Relaxed point defects in BiNbK2O6 (P23)

Each is one defect in a periodic cell, named by the atoms that it adds and removes. Nearby atoms may have rearranged, and its site needn't be the most stable one. Unless it was free, the lattice is the bulk crystal's, which may come from another functional.

O in place of one Bi atom (Bi5K12Nb6O37, charge -3), loosely relaxed in r2SCAN:
60
Lattice="9.8799 0 0 0 9.8799 0 0 0 9.8799" pbc="T T T"
O 6.377 0.156 0.022
O 9.757 6.763 0.076
O 9.508 3.19 0.25
Bi 8.627 5.04 0.169
O 7.005 6.38 0.236
O 4.745 4.974 1.236
K 1.631 2.04 1.399
Bi 4.867 0.084 1.548
O 4.676 2.204 1.456
O 5.032 7.859 1.524
K 8.244 8.363 1.608
K 2.175 7.409 1.983
K 7.578 2.371 2.204
O 1.598 4.814 2.234
O 8.39 4.891 2.307
O 3.272 0.041 2.885
O 6.463 0.07 2.91
Nb 0.192 4.841 3.348
K 6.466 6.393 3.289
O 0.063 2.818 3.404
O 9.819 6.882 3.399
K 3.449 3.379 3.61
O 9.854 9.799 3.552
O 7.706 1.531 4.867
O 2.161 8.258 4.852
O 7.76 8.328 4.948
O 4.969 8.534 4.867
Nb 3.377 9.82 4.894
Nb 6.486 9.821 4.92
O 4.881 1.261 4.956
O 2.089 1.419 5.017
Bi 9.82 1.506 4.978
O 1.331 4.806 5.021
Bi 0.048 8.195 4.964
O 8.538 4.867 5.093
O 9.864 9.775 6.432
K 6.507 3.413 6.522
Nb 9.806 4.853 6.479
O 9.751 2.792 6.602
O 0.207 6.872 6.576
K 3.397 6.585 6.719
O 6.567 0.149 6.918
O 3.372 9.603 6.927
K 2.167 1.981 7.631
O 1.817 4.592 7.583
K 7.861 7.646 7.831
O 8.507 4.922 7.889
O 4.867 2.105 8.289
O 5.365 7.821 8.287
Bi 4.972 9.866 8.259
K 8.231 1.645 8.487
O 4.976 5.014 8.459
K 1.358 8.354 8.507
O 1.908 4.613 9.043
O 2.776 3.559 9.493
O 3.17 6.938 9.524
O 3.469 0.022 9.8
Nb 4.962 3.519 9.754
O 6.825 3.519 9.805
Nb 4.91 6.556 9.846

O in place of one Bi atom (Bi5K12Nb6O37, charge -5, atomic moments summing to 1.7 μB), loosely relaxed in r2SCAN:
60
Lattice="9.8799 0 0 0 9.8799 0 0 0 9.8799" pbc="T T T"
O 6.446 0.059 0.016
O 2.967 3.081 0.065
Bi 8.333 4.618 0.061
O 7.035 6.312 0.063
O 9.579 2.984 0.152
O 9.527 6.571 0.312
O 4.8 4.96 1.298
O 5.135 7.787 1.546
Bi 4.938 0.021 1.572
K 1.444 1.695 1.56
O 5.014 2.119 1.607
K 8.097 8.306 1.592
K 7.665 2.19 2.19
O 1.46 4.827 2.175
O 8.25 4.774 2.197
K 2.412 7.288 2.181
O 3.303 0.022 2.86
O 6.522 9.853 2.92
O 9.79 6.948 3.133
Nb 0.048 4.924 3.329
O 0.059 2.868 3.434
K 3.323 3.412 3.414
K 6.51 6.322 3.442
O 9.834 0.017 3.509
O 2.24 8.287 4.825
O 4.906 1.261 4.908
O 7.682 1.536 4.892
O 1.377 5.001 4.863
Bi 0.042 8.156 4.914
O 7.671 8.288 4.945
O 4.954 8.535 4.894
Nb 6.496 9.811 4.925
Nb 3.371 9.865 4.901
O 2.108 1.474 4.999
Bi 9.808 1.541 4.99
O 8.649 5.077 5.021
O 9.862 9.87 6.443
O 9.713 2.866 6.562
K 6.683 3.469 6.624
Nb 0.216 4.949 6.558
K 3.335 6.596 6.729
O 0.345 6.958 6.741
O 6.606 0.071 6.931
O 3.408 9.704 6.93
O 1.758 4.66 7.468
K 7.783 7.503 7.611
K 2.189 2.197 7.691
O 8.56 4.963 7.864
O 4.912 2.086 8.225
Bi 5.02 0.007 8.266
O 5.336 7.809 8.277
K 8.32 1.439 8.37
K 1.53 8.752 8.373
O 4.892 4.929 8.527
O 0.839 6.663 9.601
O 3.209 6.973 9.563
O 6.827 3.245 9.67
O 3.549 0.005 9.835
Nb 4.936 6.483 9.808
Nb 4.733 3.416 9.876

O in place of one Bi atom (Bi5K12Nb6O37, charge +2, atomic moments summing to 0.8 μB), loosely relaxed in r2SCAN:
60
Lattice="9.8799 0 0 0 9.8799 0 0 0 9.8799" pbc="T T T"
Nb 5.35 6.512 0.066
O 0.298 3.739 0.227
O 0.338 6.11 0.296
O 1.132 4.897 0.633
O 5.436 4.962 1.26
O 4.743 2.254 1.373
O 4.88 7.757 1.442
Bi 4.81 0.099 1.551
K 1.416 1.574 1.629
K 8.317 8.627 1.645
O 1.378 4.841 2.006
O 8.24 5 2.05
K 2.293 7.446 2.268
K 7.11 2.646 2.707
O 3.248 0.083 2.887
O 6.389 0.065 2.889
O 9.742 6.968 3.316
O 9.736 2.972 3.376
K 6.336 6.573 3.435
O 9.869 0.051 3.488
K 3.361 3.406 3.482
Nb 9.521 4.983 3.563
O 1.19 4.971 4.808
O 7.713 8.412 4.81
Nb 3.319 0.008 4.935
Nb 6.414 0.011 4.932
O 4.872 1.311 4.947
O 8.299 5.002 4.931
O 2.088 8.335 4.872
Bi 9.845 8.328 4.912
O 4.858 8.573 4.889
O 7.711 1.476 5.044
O 2.088 1.562 4.951
Bi 9.848 1.608 4.953
K 3.563 6.465 6.208
O 0.002 0.001 6.357
O 9.796 2.973 6.532
K 6.625 3.426 6.457
O 9.821 6.963 6.485
Nb 0.254 4.978 6.586
O 3.247 9.794 6.961
O 6.409 9.75 6.958
K 7.161 7.096 7.057
O 1.733 5.049 7.569
K 2.289 2.378 7.74
O 8.524 4.934 7.859
K 8.324 1.18 8.224
K 1.677 7.946 8.337
Bi 4.825 9.775 8.284
O 4.936 2.118 8.351
O 4.729 7.621 8.41
O 5.58 4.934 8.548
Nb 5.356 3.372 9.723
O 3.324 4.278 9.727
O 3.322 5.601 9.765
O 7.297 6.774 9.835
O 3.368 0.006 9.852
O 7.306 3.126 9.871
Bi 8.342 4.952 9.877
O 6.24 9.87 9.863

O in place of one Bi atom (Bi5K12Nb6O37, charge -2, atomic moments summing to 0.9 μB), loosely relaxed in r2SCAN:
60
Lattice="9.8799 0 0 0 9.8799 0 0 0 9.8799" pbc="T T T"
O 6.367 0.154 0.016
Bi 8.661 5.055 0.134
O 9.782 6.775 0.054
O 9.603 3.23 0.162
O 7.009 6.339 0.202
O 4.78 4.935 1.233
O 4.666 2.188 1.449
Bi 4.867 0.074 1.543
K 1.629 1.949 1.465
O 5.013 7.84 1.509
K 8.248 8.353 1.604
K 2.172 7.475 1.974
K 7.609 2.352 2.243
O 1.625 4.838 2.224
O 8.432 4.887 2.271
O 3.28 0.041 2.893
O 6.46 0.057 2.912
Nb 0.219 4.868 3.323
K 6.492 6.387 3.304
O 0.081 2.843 3.422
O 9.827 6.898 3.407
O 9.874 9.818 3.547
K 3.495 3.42 3.583
O 4.89 1.278 4.947
O 7.736 1.517 4.884
O 2.162 8.287 4.865
O 4.974 8.545 4.884
Nb 6.495 9.811 4.921
Nb 3.389 9.859 4.9
O 2.099 1.456 5.031
Bi 9.84 1.513 4.979
O 1.287 4.834 5.045
Bi 0.064 8.224 4.966
O 7.78 8.34 4.957
O 8.416 4.902 5.056
Nb 9.665 4.877 6.395
O -0.001 9.802 6.442
K 6.434 3.332 6.489
O 9.75 2.842 6.58
O 0.153 6.88 6.558
K 3.437 6.601 6.65
O 6.542 0.162 6.923
O 3.368 9.629 6.929
K 2.124 1.962 7.678
O 1.804 4.637 7.72
K 7.839 7.684 7.835
O 8.449 4.931 7.861
O 4.807 2.11 8.31
O 5.317 7.814 8.301
Bi 4.954 9.869 8.269
K 8.285 1.597 8.455
O 4.991 4.952 8.469
K 1.4 8.335 8.476
O 1.872 4.609 9.111
O 3.147 6.791 9.523
O 2.7 3.625 9.556
O 6.897 3.419 9.821
Nb 5.073 3.491 9.77
Nb 4.91 6.541 9.848
O 3.448 9.872 9.812

O in place of one Bi atom (Bi5K12Nb6O37, charge -4, atomic moments summing to 0.8 μB), loosely relaxed in r2SCAN:
60
Lattice="9.8799 0 0 0 9.8799 0 0 0 9.8799" pbc="T T T"
O 9.695 3.069 0.039
O 9.802 9.286 0.018
O 6.439 9.831 0.016
Nb 4.778 3.319 0.056
O 7.185 6.286 0.071
O 0.168 7.958 0.176
O 3.014 3.007 0.286
O 4.957 4.88 1.312
K 1.346 1.313 1.37
O 5.122 7.697 1.545
O 5.138 2.018 1.611
Bi 4.954 9.814 1.576
K 8.047 8.155 1.716
K 7.762 2.041 2.117
O 8.343 4.732 2.127
K 2.268 7.487 2.11
O 1.454 5.009 2.162
O 3.339 0.013 2.907
O 6.508 9.776 2.959
K 3.197 3.277 3.165
O 0.181 2.776 3.321
Nb 0.068 4.842 3.32
O 9.799 6.928 3.3
K 6.506 6.152 3.444
O 9.871 9.821 3.506
O 4.938 1.229 4.928
O 7.736 1.466 4.853
O 1.366 4.797 4.895
O 8.592 4.905 4.932
Bi 0.025 8.205 4.897
O 2.163 8.289 4.906
Nb 6.493 9.777 4.942
Nb 3.397 9.861 4.941
O 2.115 1.444 5.034
Bi 9.848 1.533 4.951
O 7.758 8.271 4.965
O 4.958 8.503 4.953
O 9.874 9.787 6.352
Nb 0.121 4.873 6.497
K 3.469 6.307 6.545
O 0.159 6.931 6.503
O 9.72 2.798 6.569
K 6.655 3.279 6.671
O 3.428 9.765 6.943
O 6.592 0.081 6.95
O 1.574 4.831 7.591
K 2.148 2.286 7.834
O 8.478 4.991 7.796
K 7.846 7.656 7.789
K 1.729 8.296 8.132
O 4.845 2.035 8.296
O 5.234 7.726 8.29
Bi 5.009 9.84 8.306
K 8.477 1.228 8.453
O 4.921 4.837 8.556
O 6.891 3.108 9.646
O 3.127 6.68 9.675
Nb 4.89 6.402 9.811
Bi 8.301 4.543 9.865
O 3.537 9.755 9.867

O in place of one Bi atom (Bi5K12Nb6O37, charge -6, atomic moments summing to 0.8 μB), loosely relaxed in r2SCAN:
60
Lattice="9.8799 0 0 0 9.8799 0 0 0 9.8799" pbc="T T T"
O 6.409 0.097 0.015
O 9.586 2.967 0.147
Bi 8.343 4.615 0.059
O 7.052 6.326 0.068
O 9.53 6.597 0.19
O 4.785 4.99 1.282
O 5.141 7.813 1.525
Bi 4.905 0.051 1.574
O 4.954 2.158 1.607
K 8.123 8.356 1.561
K 1.49 1.861 1.658
K 7.681 2.165 2.182
O 1.513 4.7 2.214
O 8.229 4.731 2.189
K 2.481 7.193 2.204
O 3.259 0.015 2.837
O 6.494 9.869 2.899
O 9.803 6.907 2.954
Nb 0.061 4.963 3.308
K 6.517 6.346 3.377
O 9.796 0.005 3.535
O 9.864 2.891 3.512
K 3.366 3.421 3.631
O 1.401 5.148 4.826
O 2.241 8.263 4.78
O 4.86 1.263 4.888
O 7.642 1.546 4.884
Bi 0.004 8.051 4.888
O 7.562 8.287 4.909
O 4.907 8.534 4.892
Nb 3.327 9.825 4.9
Nb 6.466 9.833 4.916
O 2.084 1.463 5.008
Bi 9.783 1.507 5.025
O 8.717 5.225 5.045
O 9.657 2.885 6.546
O 9.839 9.876 6.504
K 6.724 3.481 6.625
Nb 0.31 4.985 6.578
K 3.328 6.633 6.737
O 6.59 0.097 6.926
O 3.364 9.667 6.945
O 0.479 6.87 6.957
O 1.914 4.5 7.3
K 7.832 7.489 7.571
K 2.067 2.063 7.746
O 8.587 4.929 7.874
Bi 5 0.02 8.245
O 4.889 2.098 8.208
O 5.385 7.831 8.264
K 8.315 1.439 8.368
O 4.934 4.953 8.512
K 1.474 8.719 8.475
O 3.247 7.003 9.527
O 6.823 3.245 9.678
O 0.925 6.527 9.719
O 3.53 0.027 9.823
Nb 4.972 6.509 9.792
O 2.951 3.133 9.865
Nb 4.719 3.442 9.854

K in place of one O atom (Bi6K13Nb6O35, charge +1), loosely relaxed in r2SCAN:
60
Lattice="9.8799 0 0 0 9.8799 0 0 0 9.8799" pbc="T T T"
Bi 8.346 4.989 0.036
O 6.983 6.562 0.115
O 6.487 9.86 0.069
O 4.951 2.063 1.342
O 4.872 4.952 1.277
K 8.368 8.469 1.389
K 1.373 1.728 1.474
O 4.844 7.786 1.514
Bi 5.173 9.859 1.696
K 1.696 8.107 1.785
O 8.406 4.926 2.117
O 1.585 5.02 2.067
K 7.402 2.513 2.487
O 3.362 0.135 2.658
O 6.716 9.836 2.987
O 0.018 2.944 3.332
K 3.509 3.124 3.264
K 3.566 6.355 3.344
O 9.677 6.968 3.279
O 9.818 0.016 3.418
Nb 0.12 4.94 3.354
K 6.814 6.573 3.404
O 2.124 8.279 4.581
O 2.103 1.469 4.734
O 4.912 1.273 4.823
O 4.937 8.547 4.76
Bi 9.877 1.575 4.901
O 8.613 4.932 4.925
O 1.366 5.01 4.859
Bi 9.874 8.297 4.852
Nb 3.367 9.816 4.879
Nb 6.481 0.015 5.052
O 7.751 1.537 5.05
O 7.76 8.405 5.06
O 0.075 9.86 6.312
K 6.467 3.572 6.408
O 0.086 6.974 6.441
O 0.044 2.936 6.474
Nb 9.826 4.953 6.462
K 3.443 6.554 6.61
O 3.23 9.724 6.763
O 6.339 0.041 7.006
K 2.588 2.579 7.182
K 7.581 7.617 7.608
O 1.558 5.006 7.672
O 8.394 4.986 7.76
O 5.014 2.28 8.24
K 1.379 8.348 8.188
K 8.258 1.622 8.265
Bi 4.801 0.056 8.411
O 4.993 7.73 8.361
O 4.943 5.007 8.523
O 2.919 3.351 9.837
Nb 4.977 3.417 9.793
O 6.991 3.424 9.824
O 0.042 3.566 9.835
Bi 1.637 4.988 9.775
Nb 4.983 6.509 9.83
O 2.902 6.632 9.783
O 0.034 6.452 9.851

K in place of one O atom (Bi6K13Nb6O35, charge +3), loosely relaxed in r2SCAN:
60
Lattice="9.8799 0 0 0 9.8799 0 0 0 9.8799" pbc="T T T"
Nb 5.011 3.371 0.041
O 6.348 9.838 0.011
O 0.103 3.549 0.095
O 0.093 6.336 0.091
Nb 5.007 6.467 0.069
O 2.922 3.386 0.343
O 2.898 6.469 0.455
O 5.161 4.899 1.359
K 1.483 1.598 1.505
O 4.983 2.086 1.49
K 8.139 8.312 1.536
K 1.54 8.404 1.545
O 4.909 7.709 1.596
Bi 4.881 9.837 1.573
O 8.239 4.91 2.091
K 7.626 2.178 2.168
O 3.304 0.053 2.904
O 6.463 9.809 2.908
K 3.106 6.447 3.223
O 0.069 6.839 3.227
O 0.085 3.001 3.283
O 0.027 9.869 3.381
K 3.647 3.074 3.499
K 6.396 6.462 3.481
Nb 9.492 4.91 3.561
O 1.191 4.938 4.828
O 7.774 8.319 4.811
Bi 9.873 8.271 4.827
Nb 6.528 0.034 4.903
O 4.95 1.222 4.935
O 2.159 1.47 4.947
O 7.822 1.482 4.866
Bi 0.083 1.561 4.869
O 2.114 8.259 4.889
O 4.928 8.483 4.885
Nb 3.427 9.743 4.936
O 8.362 4.951 4.995
O 0.019 9.84 6.282
O 9.836 2.949 6.435
O 9.876 6.907 6.411
K 6.545 3.336 6.533
Nb 0.139 4.935 6.531
K 3.694 6.44 6.526
O 3.376 9.754 6.94
O 6.506 9.874 6.926
K 7.4 7.389 7.326
K 2.376 2.265 7.556
O 1.713 4.983 7.672
O 8.511 4.938 7.765
K 1.516 8.312 8.096
K 8.399 1.396 8.259
Bi 4.938 9.87 8.303
O 4.902 2.12 8.396
O 4.861 7.732 8.465
O 4.664 4.956 8.682
O 7.004 3.361 9.644
Bi 1.684 4.942 9.741
O 6.992 6.512 9.817
Bi 8.341 4.931 9.863
O 3.446 9.863 9.863

K in place of one O atom (Bi6K13Nb6O35, charge -1), loosely relaxed in r2SCAN:
60
Lattice="9.8799 0 0 0 9.8799 0 0 0 9.8799" pbc="T T T"
Nb 4.829 3.336 0.024
O 6.881 3.413 0.03
O 9.732 3.47 0.018
Bi 8.243 4.966 0.031
O 6.388 9.815 0.033
O 9.735 6.472 0.051
Bi 1.565 4.91 0.23
O 6.836 6.473 0.263
O 4.576 4.912 1.332
K 1.454 1.554 1.375
O 5.015 2.059 1.531
K 1.746 8.285 1.486
K 8.263 8.308 1.517
O 4.734 7.692 1.608
Bi 4.911 9.807 1.601
O 8.343 4.897 2.214
K 7.605 2.239 2.265
O 1.057 3.745 2.686
O 3.293 0.061 2.898
O 6.512 9.732 2.888
O 0.34 6.836 3.226
K 6.458 6.438 3.283
O 0.05 9.715 3.298
K 3.187 6.419 3.424
K 3.554 3.046 3.469
Nb 9.803 4.965 3.518
Bi 0.023 1.677 4.833
O 7.773 8.221 4.798
Bi 0.023 8.286 4.841
O 7.624 1.452 4.867
O 8.574 4.616 4.937
O 4.921 8.44 4.856
Nb 6.53 9.796 4.94
O 4.944 1.182 4.956
O 2.219 1.413 4.986
O 2.147 8.232 4.978
Nb 3.401 9.779 4.955
O 1.328 4.928 5.096
O 9.846 0.022 6.216
K 6.514 3.385 6.432
O 9.833 6.91 6.392
O 9.864 2.885 6.695
Nb 0.072 4.818 6.653
K 3.388 6.438 6.759
O 6.558 9.832 6.945
O 3.374 9.712 6.988
K 2.486 2.387 7.395
K 7.588 7.498 7.597
O 8.298 4.98 7.754
O 1.475 4.947 7.93
K 1.336 8.371 8.097
O 5.054 2.075 8.329
Bi 4.973 9.845 8.305
K 8.257 1.609 8.372
O 5.096 7.744 8.361
O 4.889 4.915 8.597
O 2.912 6.74 9.585
O 2.928 3.118 9.813
Nb 4.786 6.473 9.85
O 3.495 9.859 9.871

K in place of one O atom (Bi6K13Nb6O35, charge -3), loosely relaxed in r2SCAN:
60
Lattice="9.8799 0 0 0 9.8799 0 0 0 9.8799" pbc="T T T"
O 3.449 0.014 0.039
Nb 4.761 6.536 0.016
O 9.754 3.457 0.058
Bi 8.248 4.958 0.086
O 9.733 6.445 0.141
O 6.41 9.86 0.051
Bi 1.618 4.888 0.255
O 6.849 6.453 0.41
O 4.527 4.939 1.334
K 1.535 1.605 1.482
O 5.075 2.134 1.515
K 8.24 8.384 1.502
Bi 4.921 9.868 1.565
O 4.704 7.723 1.659
K 1.868 8.336 1.698
K 7.671 2.09 2.116
O 8.317 4.704 2.283
O 1.223 3.95 2.651
O 3.386 0.232 2.939
O 6.481 9.746 2.914
K 6.453 6.459 3.221
O 0.166 6.822 3.181
K 3.148 6.145 3.343
O 0.022 9.79 3.26
K 3.726 2.941 3.535
Nb 9.779 4.97 3.529
O 2.117 8.171 4.554
O 7.804 8.199 4.674
O 7.634 1.557 4.767
Bi 0.058 1.704 4.778
Bi 0.009 8.305 4.806
O 4.942 8.439 4.942
O 2.237 1.436 4.973
O 8.562 4.724 5.01
Nb 3.36 9.685 5.012
Nb 6.555 9.872 4.982
O 1.307 4.928 5.098
O 4.937 1.138 5.231
O 0.002 0.061 6.145
K 6.556 3.426 6.441
O 0.036 6.967 6.418
O 9.854 2.886 6.689
Nb 0.089 4.815 6.678
K 3.289 6.587 6.805
O 6.906 9.751 6.849
O 2.985 9.407 6.854
K 7.396 7.28 7.277
K 2.414 2.196 7.474
O 8.348 4.986 7.802
O 1.502 4.938 7.925
Bi 4.964 9.848 8.187
O 5.04 2.291 8.26
K 1.114 8.359 8.339
K 8.244 1.586 8.388
O 5.136 7.641 8.383
O 4.889 4.982 8.612
O 2.871 6.803 9.643
O 2.912 3.098 9.809
Nb 4.832 3.349 9.829
O 6.916 3.412 9.863

K in place of one O atom (Bi6K13Nb6O35, charge +2, atomic moments summing to 0.8 μB), loosely relaxed in r2SCAN:
60
Lattice="9.8799 0 0 0 9.8799 0 0 0 9.8799" pbc="T T T"
O 2.929 3.26 0.087
Nb 4.927 3.353 0.067
O 9.84 3.472 0.079
Bi 1.614 4.951 0.077
O 9.821 6.404 0.052
O 2.91 6.655 0.197
O 4.895 4.897 1.356
K 1.568 1.63 1.534
O 5 2.053 1.515
K 8.104 8.229 1.534
K 1.469 8.431 1.484
O 5.029 7.696 1.591
Bi 4.919 9.797 1.572
K 7.696 2.15 2.112
O 8.251 4.921 2.127
O 3.323 9.827 2.894
O 6.5 9.818 2.915
K 3.139 6.55 3.134
O 0.107 6.845 3.241
O 0.119 3.007 3.293
O 0.044 9.864 3.392
K 3.724 3.105 3.542
K 6.403 6.438 3.508
Nb 9.505 4.914 3.59
Bi 0.017 8.267 4.845
O 7.793 8.313 4.832
Nb 6.56 0.034 4.902
O 4.962 1.214 4.92
O 2.186 1.467 4.896
O 7.842 1.488 4.856
Bi 0.105 1.568 4.873
O 1.194 4.942 4.887
O 2.135 8.247 4.924
O 4.955 8.476 4.895
Nb 3.452 9.732 4.939
O 8.349 4.958 4.997
O 0.042 9.849 6.285
O 9.848 2.94 6.445
O 0.011 6.917 6.438
K 6.538 3.352 6.574
Nb 0.139 4.937 6.602
K 3.603 6.385 6.558
O 6.529 0.023 6.919
O 3.385 9.769 6.933
K 7.459 7.438 7.41
K 2.388 2.299 7.517
O 8.44 4.924 7.733
O 1.607 4.982 7.823
K 1.559 8.282 8.122
Bi 4.956 0.012 8.295
K 8.411 1.454 8.302
O 4.919 2.114 8.364
O 4.905 7.758 8.395
O 4.799 4.951 8.621
O 6.941 3.364 9.708
Bi 8.291 4.919 9.862
Nb 4.933 6.471 9.864
O 6.932 6.473 9.863
O 3.478 9.845 9.866
O 6.381 9.842 9.877

K in place of one Bi atom (Bi5K13Nb6O36, charge -4), relaxed in r2SCAN:
60
Lattice="9.8799 0 0 0 9.8799 0 0 0 9.8799" pbc="T T T"
Nb 4.852 3.37 0.023
O 3.089 2.831 0.145
O 9.627 3.239 0.101
O 6.875 6.406 0.094
O 4.7 4.951 1.295
K 1.338 1.494 1.418
K 8.193 8.219 1.492
Bi 4.988 0.015 1.586
O 5.188 2.103 1.63
O 5.078 7.792 1.607
K 7.73 2.275 2.129
O 8.332 4.927 2.161
K 2.375 7.493 2.307
O 1.597 5.017 2.407
O 3.348 0.126 2.91
O 6.576 9.83 2.943
O 0.118 2.866 3.341
K 3.34 3.286 3.28
O 9.765 7.019 3.307
Nb 0.036 4.929 3.359
K 6.524 6.385 3.426
O 9.851 0.016 3.504
Nb 3.385 0.006 4.936
O 7.723 1.549 4.893
O 1.285 4.934 4.939
O 8.564 4.941 4.938
Bi 9.867 8.278 4.918
O 2.124 8.366 4.867
O 4.931 8.577 4.898
Nb 6.496 9.871 4.938
O 4.927 1.302 4.975
O 2.113 1.508 5.001
Bi 9.85 1.599 4.958
O 7.736 8.333 4.984
O 9.859 9.86 6.371
K 6.519 3.496 6.457
Nb 0.035 4.948 6.517
O 0.129 7.011 6.536
O 9.76 2.857 6.57
K 3.334 6.593 6.597
O 6.573 0.049 6.931
O 3.346 9.749 6.963
O 1.594 4.853 7.469
K 2.368 2.378 7.568
O 8.333 4.953 7.718
K 7.742 7.61 7.755
O 5.192 7.764 8.231
O 5.08 2.075 8.273
Bi 4.986 9.848 8.288
K 8.188 1.659 8.39
K 1.34 8.393 8.464
O 4.705 4.92 8.573
O 3.098 7.049 9.723
O 6.875 3.476 9.784
Nb 4.856 6.491 9.847
O 9.629 6.642 9.777
K 1.773 4.942 9.878
Bi 8.41 4.941 9.879
O 3.562 9.877 9.877
O 6.459 9.872 9.876

K in place of one Bi atom (Bi5K13Nb6O36, charge -3, atomic moments summing to 0.8 μB), loosely relaxed in r2SCAN:
60
Lattice="9.8799 0 0 0 9.8799 0 0 0 9.8799" pbc="T T T"
Nb 4.826 3.361 0.037
Bi 8.334 4.948 -0.001
O 3.06 2.876 0.128
O 9.572 3.212 0.093
O 6.913 6.459 0.101
O 4.75 4.95 1.292
K 1.388 1.452 1.477
K 8.219 8.292 1.542
Bi 4.982 0.005 1.582
O 5.159 2.105 1.61
O 5.073 7.779 1.585
O 8.348 4.926 2.131
K 7.689 2.287 2.198
O 1.594 4.992 2.391
K 2.414 7.463 2.36
O 3.354 0.112 2.908
O 6.559 9.841 2.941
O 0.109 2.87 3.343
K 3.36 3.312 3.326
O 9.782 7.011 3.309
Nb 0.046 4.929 3.367
K 6.528 6.386 3.421
O 9.85 0.014 3.503
Nb 3.389 0.008 4.937
O 7.725 1.543 4.908
O 1.299 4.935 4.936
O 8.567 4.939 4.938
Bi 9.872 8.281 4.917
O 2.125 8.368 4.888
O 4.931 8.573 4.895
Nb 6.492 9.867 4.938
O 4.927 1.303 4.979
O 2.111 1.503 4.981
Bi 9.851 1.595 4.957
O 7.739 8.337 4.97
O 9.859 9.861 6.372
K 6.525 3.493 6.456
Nb 0.045 4.947 6.506
O 0.117 7.006 6.533
O 9.778 2.864 6.568
K 3.357 6.569 6.552
O 6.557 0.036 6.934
O 3.353 9.763 6.966
K 2.409 2.407 7.513
O 1.596 4.874 7.476
O 8.352 4.951 7.748
K 7.706 7.599 7.691
K 8.212 1.584 8.336
O 5.075 2.093 8.295
O 5.165 7.766 8.259
Bi 4.981 9.864 8.292
K 1.388 8.431 8.406
O 4.755 4.921 8.581
O 3.064 7.004 9.743
O 6.92 3.423 9.78
Nb 4.828 6.507 9.836
O 9.58 6.666 9.785
K 1.709 4.942 9.872
O 3.551 9.877 9.877
O 6.448 9.876 9.877

Nb in place of one O atom (Bi6K12Nb7O35, charge +1), loosely relaxed in r2SCAN:
60
Lattice="9.8799 0 0 0 9.8799 0 0 0 9.8799" pbc="T T T"
Nb 4.988 3.412 0.029
Bi 8.367 4.92 0.003
O 7.057 6.47 0.016
O 2.976 6.586 0.037
O 6.374 0.084 0.268
O 4.971 4.915 1.314
O 2.006 9.354 1.256
K 1.403 2.018 1.419
O 4.815 2.134 1.427
K 8.155 8.373 1.369
O 5.204 7.645 1.517
Bi 4.966 9.774 1.88
O 1.615 4.731 2.001
O 8.484 5.053 2.15
K 7.501 2.31 2.323
O 0.482 7.196 2.733
K 3.394 6.372 2.845
Nb 1.233 8.946 2.835
O 9.569 0.222 3.081
O 6.629 9.824 3.152
Nb 0.225 5.037 3.275
O 9.836 3.085 3.428
K 3.552 3.259 3.421
K 6.646 6.473 3.46
O 1.994 0.969 4.08
O 2.51 8.337 4.172
Bi 9.836 1.564 4.829
O 1.477 5.146 4.804
O 4.807 1.348 4.921
O 8.885 5.635 4.896
O 4.938 8.576 5.018
Nb 6.558 0.036 5.107
O 7.745 1.62 5.074
Nb 3.49 9.84 5.115
O 7.636 8.341 5.222
Bi 9.734 8.015 5.251
O 0.041 0.101 6.292
O 0.189 3.009 6.293
K 6.357 3.619 6.518
Nb 0.083 5.001 6.507
K 3.437 6.625 6.581
O 2.967 9.767 6.844
O 0.229 6.996 6.985
O 6.374 0.152 7.068
K 2.621 2.547 7.268
O 1.686 4.941 7.613
O 8.452 4.844 7.661
K 7.545 7.635 7.715
K 8.374 1.676 8.203
O 5.041 2.314 8.288
O 5.016 7.767 8.375
O 4.998 5.004 8.533
Bi 4.893 0.149 8.569
K 1.484 8.496 8.724
O 2.941 3.395 9.73
O 0.063 3.538 9.734
Bi 1.664 5.004 9.734
O 7.038 3.353 9.836
O 0.047 6.354 9.794
Nb 5.02 6.511 9.787

Nb in place of one O atom (Bi6K12Nb7O35, charge +3), loosely relaxed in r2SCAN:
60
Lattice="9.8799 0 0 0 9.8799 0 0 0 9.8799" pbc="T T T"
O 6.246 0.323 0.012
Bi 8.336 5.301 0.131
O 6.949 6.818 0.097
Nb 4.91 6.771 0.213
O 2.943 6.977 0.534
O 0.44 1.408 0.555
O 2.808 3.083 0.558
O 5.107 5.184 1.398
K 8.035 8.809 1.439
Bi 4.729 0.409 1.544
O 5.13 2.467 1.596
O 4.999 8.147 1.616
K 1.369 8.744 1.565
Nb 1.552 2.284 1.693
O 0.926 4.378 1.708
K 7.714 2.313 2.091
O 2.826 0.999 2.599
O 6.272 0.284 2.912
O 9.74 6.878 3.098
K 3.385 6.815 3.223
O 0.251 2.826 3.308
K 6.729 6.409 3.346
O 9.667 0.08 3.407
Nb 0.308 4.99 3.483
K 3.883 3.457 3.72
O 1.711 5.088 4.605
O 2.002 8.55 4.568
O 8.737 4.767 4.696
Bi 9.765 8.341 4.728
O 7.58 1.612 4.819
O 7.614 8.419 4.792
O 4.744 8.685 4.773
Nb 6.303 9.873 4.858
O 4.706 1.361 4.962
Bi 9.65 1.594 4.963
Nb 3.172 0.208 5.115
O 1.899 1.613 5.182
O 9.865 6.926 6.208
O 9.703 9.816 6.284
O 9.601 2.967 6.531
K 6.436 3.286 6.576
Nb 9.737 4.959 6.564
K 3.428 6.652 6.562
O 6.362 0.217 6.883
O 3.21 9.767 6.983
O 1.489 4.947 7.425
K 7.545 7.72 7.509
O 8.386 5.13 7.839
K 2.028 2.257 7.889
Bi 4.872 0.103 8.316
K 1.212 8.622 8.254
O 4.652 2.257 8.405
O 4.94 7.87 8.401
K 8.328 1.472 8.471
O 4.34 5.166 8.844
O 6.82 3.587 9.466
Bi 1.814 5.354 9.687
O 0.076 6.706 9.713
O 3.374 0.136 9.824
Nb 5.005 3.561 9.823
